Relaxed structures from a DFT study of an adlayer of CN on Al-terminated γ-TiAl(110)

They can include metastable forms and reference structures, such as a clean host or a free molecule. Learned potentials proposed many of the starting structures, and made any amorphous part.

A slab (Al48C19N19Ti36), relaxed in rev-vdW-DF2 with the first 48 atoms held:
122
Lattice="12.1905 0 0 -4.0635 11.2331 0 0 0 25" pbc="T T F"
Al 0 1.404 6
Al 4.064 1.404 6
Al 8.127 1.404 6
Al 0 4.212 6
Al 4.064 4.212 6
Al 8.127 4.212 6
Al 0 7.021 6
Al 4.064 7.021 6
Al 8.127 7.021 6
Al 0 9.829 6
Al 4.064 9.829 6
Al 8.127 9.829 6
Ti 2.032 0 7.404
Ti 6.095 0 7.404
Ti 10.159 0 7.404
Ti 2.032 2.808 7.404
Ti 6.095 2.808 7.404
Ti 10.159 2.808 7.404
Ti -2.032 5.617 7.404
Ti 2.032 5.617 7.404
Ti 6.095 5.617 7.404
Ti -2.032 8.425 7.404
Ti 2.032 8.425 7.404
Ti 6.095 8.425 7.404
Al 0 1.404 8.808
Al 4.064 1.404 8.808
Al 8.127 1.404 8.808
Al 0 4.212 8.808
Al 4.064 4.212 8.808
Al 8.127 4.212 8.808
Al 0 7.021 8.808
Al 4.064 7.021 8.808
Al 8.127 7.021 8.808
Al 0 9.829 8.808
Al 4.064 9.829 8.808
Al 8.127 9.829 8.808
Ti 2.032 0 10.212
Ti 6.095 0 10.212
Ti 10.159 0 10.212
Ti 2.032 2.808 10.212
Ti 6.095 2.808 10.212
Ti 10.159 2.808 10.212
Ti -2.032 5.617 10.212
Ti 2.032 5.617 10.212
Ti 6.095 5.617 10.212
Ti -2.032 8.425 10.212
Ti 2.032 8.425 10.212
Ti 6.095 8.425 10.212
Al -0.017 1.401 11.638
Al 4.088 1.375 11.643
Al 8.123 1.401 11.572
Al -0.053 4.136 11.62
Al 8.132 4.202 11.563
Al 4.093 7.022 11.649
Al 8.15 7.089 11.577
Al -0.025 9.843 11.618
Al 4.075 9.835 11.626
Al 8.131 9.889 11.6
Al 4.083 4.2 11.651
Al -0.018 7.013 11.742
Ti 6.214 5.741 12.934
Ti 1.955 5.403 12.955
Ti 10.105 5.58 12.951
Ti 2.019 8.435 12.958
Ti 6.201 0.018 13.104
Ti 10.08 0.053 13.11
Ti 2.108 2.594 13.099
Ti 10.093 2.658 13.055
Ti 6.048 2.836 13.062
Ti -2.129 8.611 13.106
Ti 6.247 8.693 13.113
Ti -2.073 11.228 13.113
C 1.287 6.937 14.126
N 2.744 6.941 14.104
N 6.864 4.301 14.329
C 5.414 7.12 14.294
C 5.387 1.405 14.401
N 9.432 4.199 14.447
C 5.457 4.296 14.351
C -1.398 7.009 14.376
N 1.337 9.777 14.378
C 2.763 9.792 14.421
N 6.814 1.482 14.511
C 2.718 4.137 14.533
C -1.393 4.158 14.527
N 9.421 7.029 14.474
N 6.803 7.085 14.492
N 1.344 4.115 14.584
C 1.411 1.331 14.796
N 2.733 1.294 14.822
C 10.721 1.341 14.836
N 9.388 1.395 14.83
Al -0.012 2.729 14.792
Al 4.046 5.639 14.846
N -2.671 9.886 14.825
C -1.331 9.864 14.797
N 5.398 9.945 14.846
C 6.738 9.972 14.837
Al -0.004 5.575 14.93
Al 8.111 5.676 14.941
Al 0.054 8.363 14.947
Al 8.068 2.871 15.008
Al 4.068 8.419 14.961
Al 4.131 2.827 15.126
Al 8.138 8.47 15.144
Al 8 0.015 15.208
Al 0.167 11.194 15.206
Al 0.027 0.029 15.559
C 3.905 6.71 16.635
C 8.037 4.587 16.713
C 0.223 6.669 16.707
N 1.373 11.151 16.79
C 2.549 11.19 16.774
N 8.014 3.428 16.918
N 0.305 7.831 16.882
N 3.853 7.862 16.881
C 4.385 3.039 17.048
C 8.247 7.987 17.031
C 0.158 0.177 17.488
N 8.352 7.485 18.078
N 4.545 3.334 18.165
N 0.222 0.42 18.627

A slab (Al48C19N19Ti36), relaxed in rev-vdW-DF2 with the first 48 atoms held:
122
Lattice="12.1905 0 0 -4.0635 11.2331 0 0 0 25" pbc="T T F"
Al 0 1.404 6
Al 4.064 1.404 6
Al 8.127 1.404 6
Al 0 4.212 6
Al 4.064 4.212 6
Al 8.127 4.212 6
Al 0 7.021 6
Al 4.064 7.021 6
Al 8.127 7.021 6
Al 0 9.829 6
Al 4.064 9.829 6
Al 8.127 9.829 6
Ti 2.032 0 7.404
Ti 6.095 0 7.404
Ti 10.159 0 7.404
Ti 2.032 2.808 7.404
Ti 6.095 2.808 7.404
Ti 10.159 2.808 7.404
Ti -2.032 5.617 7.404
Ti 2.032 5.617 7.404
Ti 6.095 5.617 7.404
Ti -2.032 8.425 7.404
Ti 2.032 8.425 7.404
Ti 6.095 8.425 7.404
Al 0 1.404 8.808
Al 4.064 1.404 8.808
Al 8.127 1.404 8.808
Al 0 4.212 8.808
Al 4.064 4.212 8.808
Al 8.127 4.212 8.808
Al 0 7.021 8.808
Al 4.064 7.021 8.808
Al 8.127 7.021 8.808
Al 0 9.829 8.808
Al 4.064 9.829 8.808
Al 8.127 9.829 8.808
Ti 2.032 0 10.212
Ti 6.095 0 10.212
Ti 10.159 0 10.212
Ti 2.032 2.808 10.212
Ti 6.095 2.808 10.212
Ti 10.159 2.808 10.212
Ti -2.032 5.617 10.212
Ti 2.032 5.617 10.212
Ti 6.095 5.617 10.212
Ti -2.032 8.425 10.212
Ti 2.032 8.425 10.212
Ti 6.095 8.425 10.212
Al 0.021 1.409 11.596
Al 4.059 1.401 11.63
Al 8.116 1.437 11.6
Al -0.029 4.171 11.639
Al 4.034 4.202 11.555
Al 8.127 7.069 11.568
Al -0.038 9.846 11.6
Al 4.048 9.893 11.617
Al 8.137 9.881 11.604
Al 8.14 4.136 11.681
Al 4.129 7.013 11.708
Al -0.002 6.973 11.752
Ti 2.013 8.429 12.908
Ti 6.094 0.063 13.039
Ti 2.009 5.368 12.989
Ti 10.063 5.529 12.978
Ti 6.221 5.599 12.984
Ti -2.08 8.543 13.049
Ti 6.138 8.674 13
Ti 1.983 0.039 13.106
Ti 10.209 0.201 13.071
Ti 2.057 2.64 13.112
Ti 10.291 2.744 13.117
Ti 5.806 2.969 13.183
C 1.238 6.927 14.054
N 2.7 6.955 14.102
C 5.318 7.089 14.127
N 6.76 7.142 14.159
N 1.339 9.789 14.312
C 2.768 9.83 14.3
C 5.283 1.434 14.372
N 6.721 1.487 14.402
C -1.464 6.916 14.374
N 9.332 6.978 14.418
C 6.77 9.963 14.549
N 1.345 4.132 14.588
N 5.39 4.321 14.595
C 6.797 4.355 14.617
C 9.418 1.527 14.691
C 2.71 4.158 14.686
C -1.329 9.843 14.708
N -2.675 9.863 14.743
N 5.395 9.951 14.651
C 1.352 1.341 14.794
N 10.789 1.525 14.778
N 2.67 1.31 14.87
Al -0.031 5.549 14.878
Al 4.033 5.668 14.886
Al 0.025 8.331 14.89
Al 4.066 8.46 14.861
Al 8.116 8.537 14.861
Al 7.977 2.823 14.975
Al 8.046 0.05 15.082
Al 0.013 2.813 15.211
Al 0.147 11.159 15.17
Al 4.035 2.788 15.274
Al 7.917 5.884 15.306
Al 12.092 0.054 15.357
N 9.173 4.952 16.541
C 8.809 3.833 16.576
C 0.243 6.695 16.619
C 3.92 6.827 16.612
C 7.637 7.745 16.666
N 1.401 11.115 16.716
C 2.575 11.183 16.656
N 0.297 7.856 16.828
N 3.876 7.989 16.801
C 4.676 2.962 17.105
C -0.136 3.262 17.098
N 7.158 6.742 17.052
C 7.899 11.004 17.278
N 5.246 3.204 18.092
N -0.168 3.694 18.181
N 7.772 10.643 18.379

A slab (Al48C19N19Ti36), relaxed in rev-vdW-DF2 with the first 48 atoms held:
122
Lattice="12.1905 0 0 -4.0635 11.2331 0 0 0 25" pbc="T T F"
Al 0 1.404 6
Al 4.064 1.404 6
Al 8.127 1.404 6
Al 0 4.212 6
Al 4.064 4.212 6
Al 8.127 4.212 6
Al 0 7.021 6
Al 4.064 7.021 6
Al 8.127 7.021 6
Al 0 9.829 6
Al 4.064 9.829 6
Al 8.127 9.829 6
Ti 2.032 0 7.404
Ti 6.095 0 7.404
Ti 10.159 0 7.404
Ti 2.032 2.808 7.404
Ti 6.095 2.808 7.404
Ti 10.159 2.808 7.404
Ti -2.032 5.617 7.404
Ti 2.032 5.617 7.404
Ti 6.095 5.617 7.404
Ti -2.032 8.425 7.404
Ti 2.032 8.425 7.404
Ti 6.095 8.425 7.404
Al 0 1.404 8.808
Al 4.064 1.404 8.808
Al 8.127 1.404 8.808
Al 0 4.212 8.808
Al 4.064 4.212 8.808
Al 8.127 4.212 8.808
Al 0 7.021 8.808
Al 4.064 7.021 8.808
Al 8.127 7.021 8.808
Al 0 9.829 8.808
Al 4.064 9.829 8.808
Al 8.127 9.829 8.808
Ti 2.032 0 10.212
Ti 6.095 0 10.212
Ti 10.159 0 10.212
Ti 2.032 2.808 10.212
Ti 6.095 2.808 10.212
Ti 10.159 2.808 10.212
Ti -2.032 5.617 10.212
Ti 2.032 5.617 10.212
Ti 6.095 5.617 10.212
Ti -2.032 8.425 10.212
Ti 2.032 8.425 10.212
Ti 6.095 8.425 10.212
Al 8.102 1.421 11.541
Al 0.017 1.408 11.64
Al 4.095 1.388 11.623
Al 4.05 4.209 11.575
Al 8.131 4.188 11.615
Al 8.128 7.064 11.556
Al -0.069 9.855 11.616
Al 4.065 9.866 11.614
Al 8.144 9.851 11.573
Al -0.056 4.135 11.712
Al -0.005 6.976 11.688
Al 4.154 7.061 11.697
Ti 2.049 5.546 12.906
Ti 1.943 8.489 12.931
Ti 6.194 0.084 13.02
Ti 10.029 2.699 13.045
Ti 6.249 5.656 12.986
Ti -2.05 8.321 13.044
Ti 10.13 0.172 13.075
Ti 2.177 2.661 13.088
Ti 5.931 2.983 13.124
Ti 10.038 5.542 13.062
Ti 6.215 8.722 13.066
Ti -2.31 11.111 13.317
C 1.274 6.979 14.116
N 2.746 7.044 14.092
C 5.353 7.131 14.155
N 6.792 7.158 14.226
C 5.227 1.45 14.275
N 1.32 4.2 14.251
N 1.349 9.851 14.298
C 2.774 9.86 14.321
N 6.653 1.495 14.412
C 2.743 4.22 14.404
N 5.38 4.334 14.524
C 1.23 1.377 14.6
Al -0.053 2.902 14.648
C -1.43 6.777 14.574
N 9.365 6.869 14.578
N 2.636 1.339 14.685
C 9.328 1.561 14.694
C 6.774 4.375 14.654
N -2.641 9.708 14.686
C -1.282 9.739 14.652
N 5.405 9.991 14.735
C 6.78 9.987 14.673
N 10.693 1.559 14.774
Al 4.041 5.693 14.822
Al 0.053 8.342 14.95
Al 4.062 8.473 14.863
Al 8.133 8.524 14.956
Al 8.012 0.048 15.132
Al 3.974 2.807 15.116
Al 7.864 2.8 15.077
Al 0.132 5.618 15.14
Al 0.061 11.198 15.059
Al 11.988 0.219 15.41
Al 7.861 5.884 15.404
N -0.319 4.114 16.322
C 3.921 6.795 16.585
C 6.532 0.029 16.657
C 8.626 3.751 16.72
N 8.986 4.87 16.714
N 1.292 11.22 16.655
C 0.544 6.939 16.75
C 7.617 7.753 16.76
N 3.894 7.95 16.814
N 0.494 8.109 16.896
C 4.381 3.044 17.008
C -0.376 3.24 17.131
N 7.097 6.775 17.156
C -3.864 11.087 17.276
N 4.743 3.349 18.073
N -3.567 10.666 18.321

A slab (Al48C20N20Ti36), relaxed in rev-vdW-DF2 with the first 48 atoms held:
124
Lattice="12.1905 0 0 -4.0635 11.2331 0 0 0 25" pbc="T T F"
Al 0 1.404 6
Al 4.064 1.404 6
Al 8.127 1.404 6
Al 0 4.212 6
Al 4.064 4.212 6
Al 8.127 4.212 6
Al 0 7.021 6
Al 4.064 7.021 6
Al 8.127 7.021 6
Al 0 9.829 6
Al 4.064 9.829 6
Al 8.127 9.829 6
Ti 2.032 0 7.404
Ti 6.095 0 7.404
Ti 10.159 0 7.404
Ti 2.032 2.808 7.404
Ti 6.095 2.808 7.404
Ti 10.159 2.808 7.404
Ti -2.032 5.617 7.404
Ti 2.032 5.617 7.404
Ti 6.095 5.617 7.404
Ti -2.032 8.425 7.404
Ti 2.032 8.425 7.404
Ti 6.095 8.425 7.404
Al 0 1.404 8.808
Al 4.064 1.404 8.808
Al 8.127 1.404 8.808
Al 0 4.212 8.808
Al 4.064 4.212 8.808
Al 8.127 4.212 8.808
Al 0 7.021 8.808
Al 4.064 7.021 8.808
Al 8.127 7.021 8.808
Al 0 9.829 8.808
Al 4.064 9.829 8.808
Al 8.127 9.829 8.808
Ti 2.032 0 10.212
Ti 6.095 0 10.212
Ti 10.159 0 10.212
Ti 2.032 2.808 10.212
Ti 6.095 2.808 10.212
Ti 10.159 2.808 10.212
Ti -2.032 5.617 10.212
Ti 2.032 5.617 10.212
Ti 6.095 5.617 10.212
Ti -2.032 8.425 10.212
Ti 2.032 8.425 10.212
Ti 6.095 8.425 10.212
Al -0.012 1.379 11.616
Al 8.14 1.413 11.583
Al -0.061 4.143 11.64
Al 4.071 4.197 11.641
Al 8.143 4.189 11.571
Al 4.092 7.025 11.643
Al 8.146 7.093 11.571
Al 4.072 9.84 11.614
Al -0.022 9.855 11.617
Al 8.13 9.879 11.592
Al 4.071 1.385 11.656
Al -0.013 7.021 11.751
Ti 10.092 5.608 12.929
Ti 6.208 5.737 12.92
Ti 1.981 5.413 12.954
Ti 2.028 8.446 12.951
Ti 1.977 0.02 13.108
Ti 6.215 0.03 13.098
Ti 10.086 0.013 13.095
Ti 2.009 2.597 13.113
Ti 10.233 2.593 13.123
Ti 6.012 2.845 13.073
Ti -2.111 8.638 13.102
Ti 6.218 8.68 13.084
C 1.286 6.948 14.104
N 2.747 6.949 14.1
N 6.872 4.304 14.318
C -1.39 7.028 14.319
C 5.418 7.108 14.3
C 5.384 1.411 14.391
C -1.355 4.176 14.391
N 9.447 4.193 14.366
C 5.464 4.298 14.362
N 9.42 7.045 14.435
N 1.341 9.79 14.366
C 2.767 9.8 14.415
N 6.821 1.49 14.491
N 1.341 4.137 14.547
C 2.713 4.143 14.535
N 6.803 7.09 14.476
C 1.4 1.346 14.813
N 2.717 1.3 14.837
C 10.743 1.31 14.845
N 9.405 1.361 14.85
N -2.674 9.903 14.808
C -1.331 9.882 14.781
N 5.404 9.92 14.838
C 6.737 9.975 14.818
Al -0.006 5.591 14.924
Al 4.049 5.636 14.861
Al 8.126 5.679 14.934
Al 0.052 8.379 14.929
Al 8.101 2.869 14.977
Al 4.06 8.412 14.96
Al 4.114 2.825 15.135
Al 8.145 8.478 15.13
Al 8.004 0.014 15.215
Al -0.009 2.797 15.206
Al 0.17 11.201 15.212
Al 0.034 0.019 15.574
C 0.191 6.731 16.647
C 3.885 6.713 16.639
C 8.11 4.566 16.673
N 1.378 11.158 16.786
C 2.553 11.197 16.771
N 8.07 3.409 16.886
N 0.273 7.888 16.864
N 3.833 7.866 16.876
C 4.445 3.038 17.04
C 8.193 7.925 16.995
C -0.159 3.325 17.077
C -3.791 11.183 17.492
N 8.188 7.331 17.999
N 4.694 3.333 18.141
N -0.325 3.894 18.082
N -3.567 11.164 18.636

A slab (Al48C20N20Ti36), relaxed in rev-vdW-DF2 with the first 48 atoms held:
124
Lattice="12.1905 0 0 -4.0635 11.2331 0 0 0 25" pbc="T T F"
Al 0 1.404 6
Al 4.064 1.404 6
Al 8.127 1.404 6
Al 0 4.212 6
Al 4.064 4.212 6
Al 8.127 4.212 6
Al 0 7.021 6
Al 4.064 7.021 6
Al 8.127 7.021 6
Al 0 9.829 6
Al 4.064 9.829 6
Al 8.127 9.829 6
Ti 2.032 0 7.404
Ti 6.095 0 7.404
Ti 10.159 0 7.404
Ti 2.032 2.808 7.404
Ti 6.095 2.808 7.404
Ti 10.159 2.808 7.404
Ti -2.032 5.617 7.404
Ti 2.032 5.617 7.404
Ti 6.095 5.617 7.404
Ti -2.032 8.425 7.404
Ti 2.032 8.425 7.404
Ti 6.095 8.425 7.404
Al 0 1.404 8.808
Al 4.064 1.404 8.808
Al 8.127 1.404 8.808
Al 0 4.212 8.808
Al 4.064 4.212 8.808
Al 8.127 4.212 8.808
Al 0 7.021 8.808
Al 4.064 7.021 8.808
Al 8.127 7.021 8.808
Al 0 9.829 8.808
Al 4.064 9.829 8.808
Al 8.127 9.829 8.808
Ti 2.032 0 10.212
Ti 6.095 0 10.212
Ti 10.159 0 10.212
Ti 2.032 2.808 10.212
Ti 6.095 2.808 10.212
Ti 10.159 2.808 10.212
Ti -2.032 5.617 10.212
Ti 2.032 5.617 10.212
Ti 6.095 5.617 10.212
Ti -2.032 8.425 10.212
Ti 2.032 8.425 10.212
Ti 6.095 8.425 10.212
Al 8.167 4.193 11.543
Al 8.164 7.027 11.536
Al 4.08 1.396 11.645
Al 8.114 1.41 11.574
Al 4.059 4.16 11.641
Al 4.058 6.999 11.637
Al 4.05 9.83 11.581
Al 0.01 9.87 11.618
Al -0.026 1.37 11.678
Al -0.045 4.168 11.66
Al 8.071 9.875 11.679
Al 0.036 7.059 11.76
Ti 6.186 5.501 12.901
Ti 6.141 2.85 12.984
Ti 2.039 5.477 12.965
Ti 10.093 5.699 12.955
Ti 6.233 8.266 12.957
Ti 2.047 8.573 13.026
Ti 2.112 0.001 13.106
Ti 10.154 2.725 13.092
Ti -2.053 8.64 13.078
Ti 6.148 0.181 13.2
Ti 2.038 2.59 13.182
Ti 5.815 11.2 13.227
C 1.331 7.017 14.124
N 2.799 7.01 14.093
C -1.355 4.26 14.303
C 6.893 9.746 14.315
N 9.421 4.245 14.351
C 5.465 6.892 14.438
C -1.354 7.084 14.376
N 5.501 9.646 14.393
C 10.726 1.381 14.539
N 1.3 4.157 14.499
C 2.697 4.161 14.517
N 6.823 6.91 14.511
N 9.458 7.069 14.518
N 1.421 9.878 14.533
N 9.314 1.382 14.636
C 5.403 1.569 14.642
C 5.489 4.228 14.641
N 6.805 4.234 14.552
C 2.841 9.903 14.572
N 6.76 1.556 14.743
C 1.348 1.295 14.833
N -2.648 9.89 14.809
C -1.316 9.881 14.809
N 2.68 1.285 14.875
Al 0.024 5.623 14.879
Al 4.124 8.399 14.91
Al 8.15 2.859 15.043
Al 3.999 5.608 14.971
Al 8.187 5.638 14.989
Al 0.102 8.414 15.008
Al -0.068 2.805 15.096
Al 8.171 8.426 15.082
Al 7.986 11.212 15.218
Al 4.195 0.015 15.273
Al 3.995 2.84 15.318
Al 7.962 0.086 15.639
C 0.212 6.669 16.676
C 3.764 6.763 16.685
C 8.289 4.581 16.778
N 5.424 11.037 16.836
C 6.598 11.06 16.781
N 0.288 7.819 16.924
N 3.821 7.925 16.864
C 6.356 0.035 17
C -0.308 3.146 17.004
N 8.263 3.419 16.961
C 7.992 8.137 17.002
N 1.119 11.204 16.957
C 3.92 3.057 17.251
N -0.527 3.461 18.105
N 7.861 7.82 18.116
N 3.908 3.327 18.386

A slab (Al48C20N20Ti36), relaxed in rev-vdW-DF2 with the first 48 atoms held:
124
Lattice="12.1905 0 0 -4.0635 11.2331 0 0 0 25" pbc="T T F"
Al 0 1.404 6
Al 4.064 1.404 6
Al 8.127 1.404 6
Al 0 4.212 6
Al 4.064 4.212 6
Al 8.127 4.212 6
Al 0 7.021 6
Al 4.064 7.021 6
Al 8.127 7.021 6
Al 0 9.829 6
Al 4.064 9.829 6
Al 8.127 9.829 6
Ti 2.032 0 7.404
Ti 6.095 0 7.404
Ti 10.159 0 7.404
Ti 2.032 2.808 7.404
Ti 6.095 2.808 7.404
Ti 10.159 2.808 7.404
Ti -2.032 5.617 7.404
Ti 2.032 5.617 7.404
Ti 6.095 5.617 7.404
Ti -2.032 8.425 7.404
Ti 2.032 8.425 7.404
Ti 6.095 8.425 7.404
Al 0 1.404 8.808
Al 4.064 1.404 8.808
Al 8.127 1.404 8.808
Al 0 4.212 8.808
Al 4.064 4.212 8.808
Al 8.127 4.212 8.808
Al 0 7.021 8.808
Al 4.064 7.021 8.808
Al 8.127 7.021 8.808
Al 0 9.829 8.808
Al 4.064 9.829 8.808
Al 8.127 9.829 8.808
Ti 2.032 0 10.212
Ti 6.095 0 10.212
Ti 10.159 0 10.212
Ti 2.032 2.808 10.212
Ti 6.095 2.808 10.212
Ti 10.159 2.808 10.212
Ti -2.032 5.617 10.212
Ti 2.032 5.617 10.212
Ti 6.095 5.617 10.212
Ti -2.032 8.425 10.212
Ti 2.032 8.425 10.212
Ti 6.095 8.425 10.212
Al 8.157 4.186 11.545
Al 8.161 7.034 11.532
Al 8.126 1.414 11.583
Al -0.039 4.17 11.646
Al 4.064 4.165 11.642
Al 4.059 6.99 11.63
Al 4.056 9.838 11.594
Al 0.009 9.873 11.611
Al 8.081 9.868 11.649
Al -0.042 1.387 11.688
Al 4.081 1.403 11.656
Al 0.023 7.042 11.772
Ti 6.214 5.525 12.911
Ti 6.205 8.269 12.932
Ti 6.149 2.896 13.001
Ti 2.035 5.461 12.969
Ti 10.058 5.671 12.956
Ti 2.062 8.545 13.003
Ti -2.058 8.627 13.018
Ti 10.135 2.804 13.13
Ti -1.997 11.227 13.103
Ti 6.149 0.165 13.182
Ti 2.025 2.591 13.203
Ti 5.922 11.189 13.194
C 1.34 7.006 14.128
N 2.808 6.997 14.084
C -1.386 4.284 14.423
C -1.342 7.079 14.352
N 9.48 7.064 14.435
N 5.478 9.657 14.414
C 6.859 9.722 14.373
C 10.729 1.387 14.506
N 1.292 4.154 14.52
C 2.691 4.159 14.533
N 9.409 4.316 14.497
C 5.48 6.899 14.462
N 6.833 6.904 14.495
N 1.401 9.87 14.474
C 2.829 9.898 14.52
N 9.313 1.385 14.574
C 5.379 1.557 14.581
N 6.803 4.288 14.618
N 6.75 1.547 14.675
C 5.489 4.278 14.661
C 1.332 1.286 14.835
N -2.66 9.847 14.785
C -1.326 9.852 14.769
N 2.67 1.277 14.873
Al 0.033 5.627 14.896
Al 4.112 8.402 14.896
Al 8.127 2.857 14.994
Al 3.987 5.617 14.978
Al 0.108 8.411 14.98
Al 8.179 8.386 14.954
Al -0.072 2.804 15.124
Al 4.181 0.007 15.223
Al 7.985 11.199 15.225
Al 4.004 2.836 15.297
Al 8.183 5.674 15.333
Al 7.97 0.092 15.577
C 0.209 6.696 16.683
C 3.728 6.787 16.684
N 8.192 7.138 16.757
N 5.41 11.079 16.817
C 6.584 11.109 16.769
C 6.351 0.019 16.931
C 8.219 4.212 16.894
N 0.274 7.849 16.92
N 3.791 7.95 16.86
N 1.113 11.189 16.902
N 8.199 3.038 16.986
C -0.293 3.122 17.042
C 4.012 3.06 17.236
C 8.171 8.226 17.222
N -0.51 3.446 18.141
N 4.074 3.364 18.36
